Relaxed structures: Pm-3m KTaO3(100) on F-43m InP(100)

2 cells of KTaO3(100) on 2 of InP(100), with [01-1] along [001]; the film is strained by +4.5% and +4.5% in the plane and −1.5% along its normal. The learned potential PET-MAD placed the film on the substrate, for up to three pairs of terminations. DFT then relaxed up to 6 Å on each side of the interface, with the rest of the substrate held and the rest of the film rigid, and the same atoms of each slab alone.

The interface (16 In, 10 K, 30 O, 16 P and 10 Ta atoms), relaxed in r2SCAN+rVV10:
82
Lattice="4.162 4.162 0 -4.162 4.162 0 0 0 57.6" pbc="T T F"
P 0.004 6.188 6.815
In -1.606 6.25 8.637
In 1.603 6.253 8.647
P -2.086 4.17 10.049
P 2.081 4.167 10.045
In -0.003 0.025 11.544
In -0.002 4.137 11.54
P 0 2.081 13.008
P 0 6.243 13.008
In -2.081 2.081 14.48
In 2.081 2.081 14.48
P -2.081 4.162 15.951
P 2.081 4.162 15.951
In 0 0 17.423
In 0 4.162 17.423
P 0 2.081 18.894
P 0 6.243 18.894
In -2.081 2.081 20.366
In 2.081 2.081 20.366
P -2.081 4.162 21.837
P 2.081 4.162 21.837
In 0 0 23.309
In 0 4.162 23.309
P 0 2.081 24.78
P 0 6.243 24.78
In 2.088 2.138 26.236
In 2.071 6.19 26.277
P -1.926 4.182 27.672
P 1.98 4.126 27.813
In 0.104 0.476 28.831
In -0.123 4.096 29.529
P -0.54 1.907 30.663
O 0.046 5.441 31.081
K 2.407 3.206 31.276
Ta 0.298 5.308 33.015
O 0.142 7.672 32.99
Ta 0.276 1.206 33.107
O 0.186 3.446 33.121
O 2.157 5.422 33.119
O -2.033 5.497 33.05
O 0.087 1.365 35.007
K -1.925 3.372 34.996
K 2.25 3.378 35.048
O 0.066 5.549 35.004
Ta 0.108 1.346 36.966
O 0.108 3.427 36.966
O -1.973 5.508 36.966
Ta 0.107 5.508 36.966
O 2.188 5.508 36.966
O 0.107 7.589 36.966
O 0.108 1.346 38.926
K -1.973 3.427 38.926
K 2.188 3.427 38.926
O 0.107 5.508 38.926
Ta 0.108 1.346 40.887
O 0.108 3.427 40.887
O -1.973 5.508 40.887
Ta 0.107 5.508 40.887
O 2.188 5.508 40.887
O 0.107 7.589 40.887
O 0.108 1.346 42.848
K -1.973 3.427 42.848
K 2.188 3.427 42.848
O 0.107 5.508 42.848
Ta 0.108 1.346 44.808
O 0.108 3.427 44.808
O -1.973 5.508 44.808
Ta 0.107 5.508 44.808
O 2.188 5.508 44.808
O 0.107 7.589 44.808
O 0.087 1.325 46.752
K -1.96 3.44 46.786
K 2.23 3.468 46.827
O 0.1 5.497 46.773
Ta 0.173 5.575 48.617
O 0.066 3.438 48.845
O -1.956 5.464 48.844
O 2.036 5.506 48.838
O 0.108 7.436 48.834
Ta 0.256 1.494 48.935
O 0.064 1.297 50.688
K -1.99 3.404 50.763

The strained slab of Pm-3m KTaO3(100) alone (10 K, 30 O and 10 Ta atoms), relaxed in r2SCAN+rVV10:
50
Lattice="4.162 4.162 0 -4.162 4.162 0 0 0 33.6" pbc="T T F"
K 2.08 3.551 6.949
O 0.186 5.446 7.024
O -1.981 5.531 8.842
Ta -0.024 5.655 8.776
O 0.099 7.611 8.843
O 0.171 3.277 8.871
O 2.354 5.46 8.871
Ta 0.061 1.408 9.084
O 0.13 1.339 10.923
K -1.973 3.442 10.873
K 2.165 3.466 10.918
O 0.144 5.487 10.929
Ta 0.124 1.346 12.887
O 0.124 3.427 12.887
O -1.957 5.508 12.887
Ta 0.124 5.508 12.887
O 2.205 5.508 12.887
O 0.124 7.589 12.887
O 0.124 1.346 14.847
K -1.957 3.427 14.847
K 2.205 3.427 14.847
O 0.124 5.508 14.847
Ta 0.124 1.346 16.808
O 0.124 3.427 16.808
O -1.957 5.508 16.808
Ta 0.124 5.508 16.808
O 2.205 5.508 16.808
O 0.124 7.589 16.808
O 0.124 1.346 18.769
K -1.957 3.427 18.769
K 2.205 3.427 18.769
O 0.124 5.508 18.769
Ta 0.124 1.346 20.729
O 0.124 3.427 20.729
O -1.957 5.508 20.729
Ta 0.124 5.508 20.729
O 2.205 5.508 20.729
O 0.124 7.589 20.729
O 0.103 1.325 22.673
K -1.943 3.44 22.707
K 2.246 3.468 22.748
O 0.117 5.496 22.695
Ta 0.189 5.574 24.539
O 0.082 3.437 24.766
O -1.94 5.464 24.765
O 2.052 5.506 24.759
O 0.124 7.436 24.755
Ta 0.273 1.494 24.856
O 0.08 1.296 26.609
K -1.974 3.403 26.684

The interface (16 In, 10 K, 30 O, 16 P and 10 Ta atoms), relaxed in r2SCAN+rVV10:
82
Lattice="4.162 4.162 0 -4.162 4.162 0 0 0 57.6" pbc="T T F"
In -0.001 0.005 7.173
P 0.001 2.387 7.381
P 0.001 5.946 7.379
In -2.08 6.242 8.934
In 2.078 6.242 8.934
P -2.088 4.161 10.422
P 2.088 4.16 10.422
In 0 0 11.885
In 0 4.162 11.885
P 0 2.081 13.357
P 0 6.243 13.357
In -2.081 2.081 14.828
In 2.081 2.081 14.828
P -2.081 4.162 16.3
P 2.081 4.162 16.3
In 0 0 17.771
In 0 4.162 17.771
P 0 2.081 19.243
P 0 6.243 19.243
In -2.081 2.081 20.714
In 2.081 2.081 20.714
P -2.081 4.162 22.186
P 2.081 4.162 22.186
In 0 0 23.657
In 0 4.162 23.657
P -0.011 2.09 25.12
P 0.005 6.231 25.127
In 2.074 2.093 26.588
In 2.084 6.204 26.618
P -2.411 4.159 28.071
P 2.337 4.135 28.217
In -0.056 4.178 28.671
K 1.645 1.792 30.695
O -0.278 3.937 30.819
O -0.387 1.785 32.648
Ta -0.574 3.703 32.6
O -2.49 3.9 32.636
O 1.801 3.865 32.695
O -0.421 6.091 32.65
Ta 3.655 3.783 32.823
K 1.611 5.897 34.633
K 1.646 1.76 34.669
O -0.395 3.889 34.669
O 3.77 3.87 34.674
O -0.415 1.781 36.633
O -2.496 3.862 36.633
Ta -0.415 3.862 36.633
O 1.666 3.862 36.633
Ta 3.747 3.862 36.633
O -0.415 5.943 36.633
K 1.666 1.781 38.594
O -0.415 3.862 38.594
O 3.747 3.862 38.594
K 1.666 5.943 38.594
O -0.415 1.781 40.555
O -2.496 3.862 40.555
Ta -0.415 3.862 40.555
O 1.666 3.862 40.555
Ta 3.747 3.862 40.555
O -0.415 5.943 40.555
K 1.666 1.781 42.515
O -0.415 3.862 42.515
O 3.747 3.862 42.515
K 1.666 5.943 42.515
O -0.415 1.781 44.476
O -2.496 3.862 44.476
Ta -0.415 3.862 44.476
O 1.666 3.862 44.476
Ta 3.747 3.862 44.476
O -0.415 5.943 44.476
O 3.726 3.841 46.42
O -0.422 3.851 46.441
K 1.707 1.823 46.495
K 1.679 5.956 46.454
Ta -0.35 3.929 48.285
O -0.457 1.792 48.513
O -2.479 3.819 48.512
O 1.513 3.861 48.505
O -0.415 5.79 48.502
Ta 3.896 4.011 48.603
O 3.703 3.813 50.356
K 1.649 5.92 50.431
